Relaxed structures from a DFT study of the midpoint of the slip by 1/6[11-2] on (111) in a random fcc Cu0.25Pd0.75 alloy

They can include metastable forms and reference structures, such as a clean host or a free molecule. Learned potentials proposed many of the starting structures, and made any amorphous part.

The alloy (18 Cu and 54 Pd atoms), relaxed in r2SCAN with the slip held at 50% of its length:
72
Lattice="8.1458 -4.703 0 0 9.406 0 -0.6788 0.3919 13.366" pbc="T T T"
Cu 2.058 -1.184 1.191
Pd 0.643 1.135 1.202
Pd 3.354 1.111 1.188
Pd 4.676 3.527 1.245
Pd 7.456 3.561 1.207
Pd 4.813 -1.233 1.299
Pd 7.551 -1.176 1.269
Pd 6.143 1.192 1.281
Cu 2.03 3.53 1.273
Pd 3.404 5.914 1.339
Cu 6.082 5.873 1.313
Pd 0.738 5.952 1.263
Pd 2.008 1.959 3.427
Pd 6.082 4.307 3.442
Pd 0.7 8.922 3.414
Pd 7.41 -2.754 3.462
Pd 3.4 -0.498 3.484
Pd 6.112 -0.372 3.518
Pd 4.743 1.931 3.493
Cu 7.484 1.97 3.473
Pd 0.694 4.404 3.507
Pd 3.345 4.364 3.498
Cu 2.067 6.663 3.492
Cu 4.736 6.659 3.506
Pd 0.758 7.36 5.643
Pd 6.009 -1.905 5.714
Pd 2.08 0.352 5.671
Cu 4.736 0.372 5.717
Pd 7.452 0.425 5.743
Pd 6.1 2.69 5.687
Pd 0.668 2.787 5.712
Pd 3.37 2.758 5.697
Cu 2.039 5.114 5.716
Pd 4.713 5.14 5.668
Pd 7.475 5.078 5.684
Cu 3.396 7.436 5.669
Pd 6.115 -3.472 7.916
Cu 4.743 -1.149 7.885
Pd 3.461 1.148 7.882
Pd 0.722 1.19 7.946
Cu 6.09 1.16 7.884
Pd 4.756 3.549 7.924
Pd 7.484 3.465 7.892
Cu 0.685 5.862 7.89
Pd 3.374 5.906 7.861
Pd 2.064 8.194 7.887
Pd 7.46 -1.088 7.95
Pd 2.032 3.581 8.002
Pd 3.354 -0.358 10.119
Pd 6.087 -0.385 10.09
Pd 7.497 1.9 10.056
Cu 2.047 1.987 10.125
Pd 4.746 1.989 10.086
Cu 0.714 4.287 10.144
Cu 3.375 4.32 10.14
Pd 6.113 4.344 10.143
Pd 1.995 6.588 10.108
Pd 4.708 6.675 10.131
Pd 7.512 -2.704 10.164
Pd 0.692 -0.38 10.21
Cu 7.516 -4.337 12.323
Cu 1.982 0.376 12.339
Pd 4.711 0.394 12.344
Pd 7.508 0.389 12.309
Pd 0.737 2.699 12.339
Pd 3.397 2.728 12.266
Pd 6.184 2.744 12.315
Cu 0.671 7.484 12.35
Pd 6.112 -2.012 12.417
Pd 2.029 5.084 12.372
Pd 4.778 5.102 12.386
Pd 3.274 7.494 12.376

The alloy (18 Cu and 54 Pd atoms), relaxed in r2SCAN with the slip held at 50% of its length:
72
Lattice="8.1458 -4.703 0 0 9.406 0 0 -0.7838 13.3632" pbc="T T T"
Cu 2.712 -1.542 1.143
Pd 1.363 0.766 1.103
Pd 0.026 7.895 1.098
Cu 6.771 -3.93 1.166
Pd 5.43 -1.609 1.184
Pd 4.039 0.762 1.157
Pd 6.822 0.78 1.245
Pd 0.035 3.097 1.168
Cu 2.709 3.135 1.15
Pd 5.421 3.133 1.151
Pd 1.401 5.531 1.324
Pd 4.073 5.481 1.325
Pd 8.084 -3.912 3.391
Pd 2.676 0.766 3.445
Pd 6.778 3.122 3.43
Pd 4.033 3.22 3.415
Pd 1.37 7.728 3.383
Pd 4.071 -1.693 3.463
Pd 6.784 -1.527 3.475
Pd 5.407 0.77 3.5
Cu 8.144 0.783 3.524
Pd 1.379 3.242 3.454
Cu 5.446 5.486 3.48
Cu 2.754 5.463 3.575
Pd 5.381 3.962 5.638
Pd 6.695 -3.083 5.671
Pd 2.767 -0.832 5.66
Cu 5.42 -0.804 5.7
Pd 8.133 -0.753 5.724
Pd 6.773 1.52 5.691
Pd 1.341 1.612 5.683
Pd 4.039 1.592 5.684
Cu 2.712 3.926 5.7
Pd 1.434 6.19 5.663
Cu 4.085 6.263 5.673
Pd 0.014 8.61 5.657
Pd 4.043 4.726 7.842
Cu 5.428 -2.323 7.857
Pd 8.138 -2.267 7.917
Pd 1.408 0.006 7.923
Pd 4.148 -0.028 7.868
Cu 6.776 -0.008 7.874
Pd 5.428 2.376 7.912
Cu 1.358 4.686 7.887
Pd 6.79 4.756 7.875
Pd 0.018 7.001 7.895
Pd 2.748 7.02 7.891
Pd 2.704 2.401 7.988
Pd 6.776 -1.552 10.061
Pd 4.038 -1.537 10.115
Pd 0.046 0.813 10.111
Cu 2.736 0.8 10.107
Pd 5.416 0.821 10.081
Cu 1.386 3.115 10.124
Cu 4.047 3.132 10.129
Pd 6.789 3.174 10.128
Pd 0.028 5.436 10.064
Pd 2.675 5.413 10.103
Pd 5.386 5.499 10.085
Pd 1.37 7.85 10.226
Pd 6.808 -3.187 12.331
Cu 2.692 -0.805 12.331
Pd 5.423 -0.788 12.317
Pd 1.4 1.517 12.277
Pd 4.045 1.552 12.283
Pd 6.84 1.582 12.304
Pd 0.053 3.929 12.322
Pd 5.429 3.935 12.343
Cu 0.014 8.621 12.324
Pd 2.707 3.911 12.352
Cu 1.365 6.281 12.359
Pd 3.978 6.301 12.372

The alloy (18 Cu and 54 Pd atoms), relaxed in r2SCAN with the slip held at 50% of its length:
72
Lattice="8.1458 -4.703 0 0 9.406 0 0.6788 0.3919 13.3687" pbc="T T T"
Pd 1.351 0.757 1.112
Pd 8.168 3.158 1.096
Cu 2.711 7.84 1.15
Pd 5.45 -1.62 1.204
Pd 8.193 -1.573 1.154
Pd 4.034 0.739 1.162
Pd 6.803 0.791 1.199
Cu 2.725 3.142 1.163
Pd 5.389 3.139 1.168
Pd 4.074 5.506 1.224
Cu 6.796 5.477 1.15
Pd 1.4 5.551 1.169
Pd 6.78 3.936 3.32
Pd 1.355 8.532 3.331
Pd 8.086 -3.138 3.359
Pd 4.045 -0.915 3.401
Pd 2.708 1.573 3.362
Cu 8.17 1.568 3.35
Pd 1.372 3.972 3.362
Pd 4.059 3.999 3.444
Cu 2.699 6.243 3.371
Cu 5.412 6.284 3.374
Pd 6.781 -0.76 3.451
Pd 5.462 1.557 3.471
Pd 0.676 0.367 5.644
Pd 7.434 2.689 5.608
Pd 6.025 5.132 5.582
Pd 2.148 7.377 5.617
Cu 4.793 -1.948 5.664
Pd 7.391 -1.921 5.711
Pd 3.46 0.358 5.659
Cu 6.113 0.369 5.742
Pd 2.019 2.778 5.682
Pd 4.711 2.755 5.714
Pd 0.66 5.134 5.661
Cu 3.366 5.112 5.687
Cu 7.458 1.176 7.846
Pd 4.727 5.897 7.818
Pd 7.469 -3.484 7.876
Pd 3.425 -1.212 7.876
Cu 6.101 -1.152 7.869
Pd 4.822 1.148 7.887
Pd 2.081 1.186 7.919
Pd 6.121 3.548 7.891
Pd 0.669 3.63 7.904
Cu 2.032 5.864 7.85
Pd 0.699 8.165 7.857
Pd 3.382 3.579 7.99
Pd 7.446 -0.376 10.048
Pd 0.706 6.614 10.036
Pd 6.064 -2.735 10.082
Pd 4.71 -0.363 10.115
Pd 0.723 1.996 10.11
Cu 3.413 1.979 10.112
Pd 6.098 1.999 10.08
Cu 2.06 4.289 10.106
Cu 4.739 4.302 10.111
Pd 7.478 4.346 10.112
Pd 3.354 6.587 10.073
Pd 2.049 -0.375 10.209
Pd 7.484 -2.006 12.337
Cu 0.697 0.392 12.325
Cu 3.363 0.373 12.34
Pd 6.091 0.385 12.315
Pd 2.08 2.689 12.285
Pd 4.727 2.722 12.294
Pd 7.52 2.761 12.298
Pd 0.722 5.101 12.279
Pd 3.394 5.075 12.296
Pd 6.124 5.103 12.331
Cu 2.044 7.474 12.32
Pd 4.655 -1.924 12.358

The alloy (18 Cu and 54 Pd atoms), relaxed in r2SCAN with the slip held at 50% of its length:
72
Lattice="8.1458 -4.703 0 0 9.406 0 -0.6788 0.3919 13.3715" pbc="T T T"
Pd 1.349 0.746 1.093
Pd 4.036 0.746 1.135
Pd 0.054 3.119 1.131
Cu 2.712 3.136 1.132
Pd 5.397 3.149 1.139
Cu 6.786 5.471 1.142
Pd 0.019 7.86 1.117
Cu 2.714 -1.563 1.155
Pd 5.451 -1.62 1.184
Pd 6.816 0.794 1.176
Pd 4.067 5.516 1.201
Pd 1.4 5.552 1.183
Pd -0.063 1.551 3.333
Pd 2.688 1.567 3.329
Pd 6.763 3.926 3.346
Pd 1.374 8.538 3.341
Pd 4.085 -0.88 3.395
Pd 6.792 -0.761 3.39
Pd 5.441 1.547 3.403
Pd 1.366 3.992 3.369
Pd 4.029 3.959 3.355
Cu 0.017 6.292 3.386
Cu 2.737 6.271 3.388
Cu 5.407 6.257 3.36
Cu 4.09 -2.344 5.537
Cu 2.721 4.692 5.541
Pd 6.69 -2.298 5.56
Pd 2.768 -0.049 5.596
Cu 5.423 -0.006 5.648
Pd 6.772 2.305 5.617
Pd 1.342 2.385 5.591
Pd 4.047 2.36 5.588
Pd 0.008 4.736 5.611
Pd 5.344 4.77 5.566
Pd 1.453 6.963 5.587
Pd -0.009 9.391 5.597
Pd 3.382 5.909 7.728
Cu 4.743 -1.158 7.788
Cu 6.103 1.158 7.849
Pd 6.121 -3.478 7.856
Pd 7.441 -1.089 7.873
Pd 3.471 1.144 7.88
Pd 0.727 1.189 7.919
Pd 4.771 3.533 7.88
Pd 7.491 3.473 7.892
Pd 2.033 3.592 7.922
Cu 0.654 5.871 7.88
Pd 2.049 8.202 7.9
Pd 6.087 -0.381 10.029
Pd 4.694 6.672 10.042
Pd 7.505 -2.71 10.095
Pd 3.356 -0.357 10.111
Pd 7.497 1.91 10.053
Cu 2.063 1.99 10.08
Pd 4.747 2.002 10.075
Cu 0.71 4.277 10.074
Cu 3.377 4.303 10.074
Pd 6.111 4.352 10.108
Pd 2.002 6.579 10.064
Pd 0.693 -0.374 10.227
Cu 7.477 -4.314 12.326
Pd 6.121 -2.009 12.315
Cu 2.013 0.375 12.334
Pd 4.743 0.388 12.303
Pd 7.514 0.39 12.27
Pd 0.723 2.679 12.261
Pd 3.37 2.725 12.269
Pd 6.169 2.77 12.297
Pd 2.029 5.073 12.286
Pd 4.755 5.11 12.308
Cu 0.688 7.471 12.334
Pd 3.296 7.486 12.346

The alloy (18 Cu and 54 Pd atoms), relaxed in r2SCAN with the slip held at 50% of its length:
72
Lattice="8.1458 -4.703 0 0 9.406 0 0 -0.7838 13.3625" pbc="T T T"
Cu 6.793 -3.934 1.147
Cu 2.712 -1.566 1.122
Pd 4.028 0.742 1.124
Pd 1.347 0.751 1.082
Pd 0.059 3.129 1.14
Cu 2.717 3.146 1.13
Pd 5.398 3.14 1.132
Pd 0.02 7.855 1.081
Pd 5.446 -1.62 1.179
Pd 6.809 0.787 1.166
Pd 4.072 5.517 1.193
Pd 1.402 5.552 1.167
Pd 8.089 -3.146 3.339
Pd 1.374 -0.861 3.297
Pd 2.687 1.579 3.324
Pd 6.773 3.92 3.321
Cu 5.415 -3.148 3.369
Pd 4.077 -0.887 3.38
Pd 6.783 -0.776 3.396
Pd 5.428 1.543 3.393
Pd 1.369 4.005 3.377
Pd 4.032 3.965 3.36
Cu 0.006 6.282 3.355
Cu 2.749 6.268 3.363
Cu 4.075 -2.361 5.531
Pd 5.399 4.739 5.538
Pd 1.433 6.972 5.499
Pd 6.693 -2.307 5.599
Pd 0.015 -0.024 5.579
Pd 2.756 -0.032 5.554
Cu 5.41 -0.023 5.603
Pd 8.121 0.031 5.609
Pd 6.776 2.309 5.582
Pd 1.346 2.4 5.6
Pd 4.049 2.372 5.601
Cu 2.721 4.72 5.569
Cu 6.751 0.763 7.737
Cu 1.389 5.499 7.697
Pd 4.073 5.552 7.692
Pd 6.8 -3.892 7.804
Pd 2.732 -1.596 7.753
Cu 5.434 -1.529 7.753
Pd 4.115 0.738 7.785
Pd 1.398 0.802 7.838
Pd 0.018 7.721 7.813
Pd 5.42 3.124 7.861
Pd 0.001 3.24 7.853
Pd 2.711 3.221 7.895
Pd 0.025 5.455 9.921
Pd 6.76 -1.581 10.047
Pd 4.049 -1.501 10.04
Pd 5.438 0.844 10.027
Pd 2.676 5.414 9.989
Pd 0.033 0.819 10.103
Cu 2.734 0.819 10.077
Cu 1.384 3.082 10.104
Cu 4.043 3.099 10.116
Pd 6.803 3.178 10.117
Pd 5.367 5.466 10.07
Pd 1.383 7.871 10.175
Pd 0.044 3.931 12.243
Pd 6.805 -3.189 12.33
Cu 2.687 -0.8 12.299
Pd 5.408 -0.794 12.28
Pd 1.404 1.513 12.265
Pd 4.051 1.544 12.26
Pd 6.851 1.573 12.258
Pd 2.712 3.915 12.267
Pd 5.444 3.926 12.314
Cu 1.36 6.294 12.273
Pd 3.966 6.32 12.31
Cu 0.022 8.615 12.305

The alloy (18 Cu and 54 Pd atoms), relaxed in r2SCAN with the slip held at 50% of its length:
72
Lattice="8.1458 -4.703 0 0 9.406 0 0.6788 0.3919 13.3667" pbc="T T T"
Pd 1.35 0.762 1.039
Pd 4.023 0.731 1.098
Pd 6.813 0.786 1.125
Pd 0.075 3.132 1.096
Cu 2.709 3.129 1.111
Pd 5.392 3.135 1.113
Pd 8.155 3.157 1.074
Cu 6.791 5.483 1.136
Cu 2.708 7.844 1.129
Pd 5.451 -1.615 1.18
Pd 4.077 5.511 1.208
Pd 1.404 5.553 1.168
Pd 8.088 -3.141 3.303
Pd 2.686 1.566 3.298
Cu 8.156 1.583 3.339
Pd 6.76 3.927 3.302
Pd 1.369 8.546 3.286
Pd 4.081 -0.89 3.382
Pd 6.797 -0.766 3.37
Pd 5.432 1.537 3.358
Pd 1.372 4.001 3.36
Pd 4.027 3.96 3.356
Cu 2.747 6.269 3.371
Cu 5.413 6.262 3.365
Pd 6.782 2.304 5.547
Pd 5.384 4.749 5.536
Pd 8.148 4.696 5.545
Pd 1.441 6.972 5.511
Pd 6.685 -2.295 5.568
Pd 2.754 -0.042 5.55
Cu 5.42 -0.02 5.583
Pd 8.135 0.034 5.597
Pd 1.345 2.391 5.567
Pd 4.053 2.357 5.561
Cu 2.719 4.719 5.577
Cu 4.073 7.04 5.555
Pd 4.144 0.743 7.75
Cu 6.766 0.768 7.731
Pd 8.164 3.086 7.746
Cu 1.371 5.478 7.748
Pd 4.048 5.515 7.743
Cu 5.422 -1.543 7.751
Pd 8.14 -1.484 7.8
Pd 1.398 0.791 7.818
Pd 2.712 3.182 7.844
Pd 5.433 3.155 7.783
Pd 6.795 5.555 7.783
Pd 2.74 7.803 7.778
Pd 6.778 -0.778 9.94
Pd 8.141 1.505 9.879
Pd 4.047 -0.753 10.023
Cu 2.764 1.57 9.961
Pd 5.402 1.602 9.956
Cu 1.386 3.923 9.951
Cu 4.021 3.906 10
Pd 6.764 3.955 9.987
Pd 2.668 6.214 10.012
Pd 5.399 6.279 10.006
Pd 8.254 -3.086 10.063
Pd 1.362 8.629 10.128
Pd 2.05 2.674 12.138
Cu 3.32 0.363 12.247
Pd 6.059 0.38 12.247
Pd 7.543 2.756 12.221
Pd 0.731 5.102 12.2
Pd 7.473 -1.975 12.319
Pd 4.661 -1.93 12.342
Cu 0.689 0.39 12.316
Pd 4.729 2.731 12.252
Pd 3.418 5.071 12.294
Pd 6.161 5.117 12.322
Cu 2.067 7.466 12.328

The alloy (18 Cu and 54 Pd atoms), relaxed in r2SCAN with the slip held at 50% of its length:
72
Lattice="8.1465 -4.7034 0 0 9.4068 0 -0.6789 0.392 13.3703" pbc="T T T"
Pd 3.377 5.929 1.127
Pd 4.641 -1.14 1.196
Pd 2.074 3.529 1.21
Pd 4.782 3.593 1.214
Cu 6.095 5.884 1.247
Cu 2.03 -1.167 1.345
Pd 7.431 -1.242 1.282
Pd 0.711 1.137 1.277
Cu 3.378 1.187 1.294
Pd 6.078 1.175 1.254
Pd 7.497 3.534 1.284
Pd 0.693 5.896 1.335
Pd 4.739 -2.707 3.407
Cu 7.473 -2.769 3.453
Cu 3.406 -0.403 3.457
Pd 6.113 -0.399 3.49
Pd 2.029 1.925 3.465
Pd 4.721 1.949 3.455
Pd 0.678 4.317 3.529
Pd 3.35 4.372 3.469
Pd 6.128 4.369 3.45
Cu 2.064 6.671 3.483
Pd 0.772 8.946 3.506
Pd 7.511 1.957 3.558
Pd 7.49 -4.321 5.671
Pd 6.098 -1.949 5.668
Pd 2.056 0.348 5.731
Pd 4.747 0.366 5.716
Cu 7.491 0.409 5.702
Pd 3.37 2.746 5.708
Pd 6.153 2.72 5.711
Pd 0.659 2.773 5.675
Cu 1.996 5.122 5.686
Pd 4.702 5.099 5.695
Cu 0.697 7.418 5.701
Pd 3.308 7.419 5.668
Pd 0.699 5.926 7.84
Pd 6.087 -3.486 7.926
Cu 2.059 -1.175 7.898
Cu 4.718 -1.173 7.887
Pd 7.456 -1.15 7.869
Cu 3.41 1.138 7.905
Pd 0.742 1.159 7.918
Pd 6.101 1.154 7.915
Pd 4.734 3.517 7.94
Pd 7.514 3.517 7.93
Pd 2.068 3.551 7.924
Pd 3.401 5.937 7.953
Pd 3.411 -0.453 10.034
Pd 7.463 -2.749 10.125
Pd 6.101 -0.432 10.09
Pd 2.086 1.951 10.13
Pd 4.76 1.96 10.111
Cu 7.472 1.96 10.137
Pd 0.715 4.345 10.125
Cu 4.731 6.644 10.14
Pd 0.688 8.96 10.148
Cu 3.405 4.34 10.164
Pd 6.036 4.348 10.161
Pd 2.075 6.629 10.165
Pd 4.742 0.377 12.304
Pd 7.499 0.402 12.34
Pd 0.664 2.758 12.34
Pd 6.102 2.769 12.336
Cu 2.091 5.092 12.298
Cu 4.681 5.144 12.319
Cu 3.411 7.417 12.266
Pd 6 -2.02 12.355
Pd 3.375 2.814 12.354
Pd 7.423 5.098 12.362
Pd 0.756 7.411 12.417
Pd 2.064 0.355 12.467

The alloy (18 Cu and 54 Pd atoms), relaxed in r2SCAN with the slip held at 50% of its length:
72
Lattice="8.1465 -4.7034 0 0 9.4068 0 0 -0.7839 13.3692" pbc="T T T"
Cu 4.057 0.808 1.142
Pd 4.059 5.524 1.093
Cu 6.776 -3.919 1.184
Pd 8.095 -1.618 1.189
Cu 2.746 -1.524 1.182
Pd 5.322 -1.537 1.242
Pd 1.341 0.756 1.206
Pd 6.779 0.784 1.174
Pd 2.725 3.114 1.158
Pd 5.446 3.177 1.152
Pd 1.41 5.5 1.241
Pd 0.031 7.842 1.183
Cu 8.136 -3.924 3.433
Pd 2.717 0.748 3.419
Pd 5.385 0.749 3.416
Pd 5.425 5.54 3.396
Pd 1.459 7.774 3.429
Cu 4.06 -1.607 3.493
Pd 6.81 -1.563 3.502
Pd 1.367 3.17 3.49
Pd 4.042 3.189 3.477
Pd 6.801 3.18 3.455
Pd 0.039 5.494 3.531
Cu 2.742 5.48 3.501
Pd 1.342 1.608 5.639
Pd 0.027 8.617 5.645
Pd 6.777 -3.128 5.669
Pd 2.723 -0.832 5.703
Pd 5.42 -0.816 5.714
Pd 6.824 1.537 5.689
Pd 4.049 1.559 5.691
Cu 0.032 3.946 5.689
Cu 2.676 3.949 5.677
Pd 5.386 3.921 5.697
Pd 3.99 6.239 5.68
Cu 1.373 6.253 5.673
Pd 1.384 4.758 7.825
Cu 5.401 -2.351 7.888
Pd 8.14 -2.325 7.857
Pd 1.414 -0.01 7.89
Cu 4.085 -0.047 7.891
Pd 6.781 -0.026 7.899
Pd 5.41 2.332 7.929
Pd 2.745 2.381 7.898
Pd 6.767 4.743 7.926
Pd 0.04 7.045 7.898
Cu 2.737 7.061 7.887
Pd 4.084 4.761 7.954
Pd 4.089 -1.635 10.036
Pd 8.144 -3.919 10.126
Pd 6.776 -1.609 10.087
Pd 2.764 0.787 10.091
Pd 5.44 0.768 10.098
Pd 1.4 3.177 10.111
Cu 4.086 3.169 10.146
Cu 0.008 5.481 10.099
Cu 5.41 5.468 10.15
Pd 1.352 7.787 10.108
Pd 6.714 3.17 10.151
Pd 2.763 5.453 10.164
Pd 5.396 -0.807 12.339
Pd 1.363 1.59 12.329
Pd 4.089 1.649 12.298
Pd 6.805 1.575 12.299
Pd 0.033 3.927 12.307
Cu 2.757 3.923 12.32
Cu 5.369 3.952 12.301
Cu 4.069 6.247 12.322
Pd 6.671 -3.194 12.35
Pd 2.737 -0.82 12.361
Pd 8.09 3.934 12.371
Pd 1.429 6.233 12.355

The alloy (18 Cu and 54 Pd atoms), relaxed in r2SCAN with the slip held at 50% of its length:
72
Lattice="8.1465 -4.7034 0 0 9.4068 0 0.6789 0.392 13.37" pbc="T T T"
Pd 5.31 -1.526 1.146
Pd 5.449 3.193 1.146
Pd 4.075 5.523 1.069
Pd 8.09 -1.621 1.19
Pd 1.362 0.757 1.202
Cu 4.051 0.792 1.176
Pd 6.765 0.791 1.156
Pd 2.731 3.136 1.157
Pd 8.189 3.137 1.175
Pd 1.411 5.498 1.191
Cu 6.769 5.5 1.158
Cu 2.731 7.838 1.186
Cu 8.137 -3.145 3.346
Cu 4.07 -0.789 3.337
Pd 5.426 6.297 3.326
Pd 6.741 -0.796 3.376
Pd 2.695 1.549 3.38
Pd 8.186 1.549 3.436
Pd 5.389 1.555 3.371
Pd 1.334 3.928 3.426
Pd 4.047 3.987 3.428
Pd 6.858 3.973 3.367
Cu 2.758 6.281 3.421
Pd 1.488 8.541 3.409
Pd 4.66 -1.981 5.643
Pd 7.463 -1.947 5.627
Pd 0.672 0.4 5.601
Pd 3.386 0.325 5.651
Pd 6.132 0.373 5.711
Pd 4.738 2.719 5.705
Pd 7.521 2.725 5.683
Pd 2.053 2.8 5.677
Cu 0.725 5.123 5.688
Cu 3.345 5.132 5.662
Pd 6.029 5.086 5.657
Cu 2.042 7.395 5.661
Pd 2.06 5.93 7.823
Pd 7.447 -3.486 7.891
Cu 3.416 -1.173 7.865
Cu 6.074 -1.179 7.862
Cu 4.755 1.117 7.878
Pd 2.099 1.159 7.876
Pd 7.458 1.158 7.893
Pd 6.095 3.518 7.918
Pd 0.664 3.554 7.852
Pd 3.431 3.558 7.911
Pd 4.763 5.941 7.93
Pd 0.726 8.228 7.883
Pd 4.766 -0.461 10.02
Cu 6.091 -2.764 10.122
Pd 2.036 -0.445 10.097
Pd 7.449 -0.431 10.067
Pd 0.679 1.959 10.108
Pd 3.442 1.959 10.093
Pd 6.114 1.955 10.086
Pd 2.074 4.349 10.109
Cu 4.768 4.344 10.14
Pd 7.401 4.351 10.134
Pd 3.442 6.623 10.144
Cu 0.682 6.659 10.087
Cu 4.744 -1.991 12.29
Pd 7.356 -2.017 12.32
Pd 6.073 0.384 12.31
Pd 2.04 2.763 12.334
Pd 4.767 2.82 12.304
Pd 7.485 2.76 12.292
Pd 0.702 5.101 12.292
Cu 3.436 5.099 12.304
Cu 6.052 5.127 12.279
Pd 2.102 7.41 12.333
Pd 3.421 0.348 12.368
Pd 0.63 0.407 12.362

The alloy (18 Cu and 54 Pd atoms), relaxed in r2SCAN with the slip held at 50% of its length:
72
Lattice="8.1465 -4.7034 0 0 9.4068 0 -0.6789 0.392 13.3675" pbc="T T T"
Pd 4.072 5.525 1.04
Cu 6.767 -3.907 1.145
Pd 5.314 -1.519 1.141
Pd 2.728 3.126 1.137
Pd 5.448 3.191 1.123
Cu 2.732 -1.562 1.182
Pd 1.366 0.762 1.197
Cu 4.054 0.791 1.175
Pd 6.77 0.79 1.152
Pd -0.056 3.074 1.178
Pd 1.403 5.494 1.175
Pd 0.043 7.847 1.169
Pd 5.416 -3.111 3.294
Cu 0.002 1.539 3.344
Pd 6.81 3.968 3.343
Cu 2.738 6.28 3.348
Cu 4.074 -0.777 3.355
Pd 6.79 -0.784 3.38
Pd 2.711 1.524 3.391
Pd 5.394 1.56 3.361
Pd 1.356 3.935 3.403
Pd 4.025 3.968 3.377
Pd 0.047 6.276 3.433
Pd 1.472 8.551 3.395
Pd 6.784 -2.372 5.518
Pd 4.01 7.042 5.521
Pd 5.441 -0.033 5.605
Pd 6.841 2.308 5.624
Pd 1.306 2.402 5.564
Cu 0.043 4.722 5.565
Pd 5.377 4.699 5.598
Cu 2.661 4.757 5.575
Cu 1.406 7.029 5.581
Pd 0.019 9.374 5.559
Pd 2.713 -0.032 5.704
Pd 4.019 2.365 5.657
Cu 4.698 -1.168 7.841
Pd 7.481 -1.159 7.777
Pd 0.793 1.123 7.847
Pd 2.088 3.552 7.843
Pd 0.679 5.934 7.78
Pd 6.1 -3.467 7.884
Cu 3.426 1.134 7.908
Pd 6.068 1.16 7.896
Pd 4.734 3.538 7.933
Pd 7.479 3.528 7.921
Pd 3.397 5.942 7.867
Cu 2.044 8.206 7.884
Pd 3.41 -0.462 10.022
Pd 6.097 -0.445 10.04
Pd 7.477 -2.746 10.08
Cu 7.476 1.948 10.084
Pd 2.087 1.968 10.073
Pd 4.766 1.96 10.092
Pd 0.714 4.345 10.064
Cu 3.398 4.348 10.114
Pd 6.034 4.364 10.142
Pd 2.08 6.617 10.117
Cu 4.723 6.641 10.093
Pd 0.68 8.967 10.103
Pd 5.993 -2.02 12.298
Pd 4.721 0.382 12.3
Pd 7.491 0.392 12.271
Pd 0.679 2.764 12.308
Pd 3.409 2.82 12.286
Pd 6.136 2.759 12.287
Cu 2.07 5.094 12.277
Cu 4.686 5.129 12.26
Pd 0.751 7.409 12.324
Cu 3.384 7.418 12.271
Pd 2.067 0.355 12.363
Pd 7.421 5.115 12.355

The alloy (18 Cu and 54 Pd atoms), relaxed in r2SCAN with the slip held at 50% of its length:
72
Lattice="8.1465 -4.7034 0 0 9.4068 0 0 -0.7839 13.3646" pbc="T T T"
Pd 4.082 5.533 1.05
Cu 6.769 -3.902 1.136
Pd 5.323 -1.514 1.136
Cu 4.046 0.781 1.136
Pd 6.765 0.786 1.13
Pd 2.731 3.129 1.132
Pd 5.442 3.189 1.1
Pd 0.029 7.84 1.139
Cu 2.732 -1.563 1.155
Pd 8.101 -1.625 1.181
Pd 1.358 0.755 1.166
Pd 1.408 5.498 1.171
Pd 5.43 -3.099 3.315
Cu 4.072 -0.794 3.335
Cu 0.004 1.55 3.345
Pd 2.704 1.527 3.343
Pd 5.387 1.548 3.321
Pd 6.806 3.968 3.32
Cu 2.742 6.281 3.349
Pd 1.453 -0.866 3.353
Pd 6.801 -0.785 3.387
Pd 1.365 3.945 3.415
Pd 4.034 3.979 3.371
Pd 0.04 6.267 3.417
Pd 3.984 -2.385 5.54
Pd 0.017 -0.004 5.529
Pd 6.783 -2.339 5.569
Pd 2.724 -0.045 5.583
Pd 5.42 -0.022 5.582
Pd 6.818 2.322 5.574
Pd 1.349 2.395 5.556
Pd 4.047 2.355 5.598
Cu 0.036 4.729 5.593
Cu 2.68 4.729 5.596
Pd 5.389 4.702 5.599
Cu 1.371 7.01 5.569
Cu 2.734 -1.537 7.744
Cu 5.394 -1.523 7.73
Cu 4.081 0.722 7.761
Pd 6.803 0.741 7.791
Pd 1.396 0.761 7.776
Pd 2.759 3.14 7.844
Pd 0.008 3.155 7.757
Pd 1.39 5.538 7.767
Pd 0.036 7.84 7.753
Pd 6.753 -3.885 7.851
Pd 5.406 3.083 7.857
Pd 4.083 5.584 7.854
Pd 4.083 -1.647 9.966
Pd 6.758 -1.579 9.995
Pd 2.761 0.803 10.028
Pd 5.423 0.816 10.01
Pd 1.365 7.781 10.027
Pd 0 0.797 10.09
Pd 1.379 3.168 10.1
Cu 4.09 3.157 10.143
Pd 6.75 3.184 10.102
Cu 5.404 5.437 10.138
Cu 0.008 5.477 10.062
Pd 2.776 5.405 10.152
Pd 6.799 1.579 12.246
Pd 6.685 -3.181 12.297
Pd 2.74 -0.829 12.316
Pd 5.39 -0.79 12.259
Pd 1.366 1.586 12.306
Pd 4.084 1.63 12.266
Pd 0.013 3.925 12.272
Cu 2.758 3.918 12.301
Pd 8.103 3.933 12.326
Cu 5.382 3.951 12.26
Pd 1.421 6.235 12.303
Cu 4.07 6.253 12.274
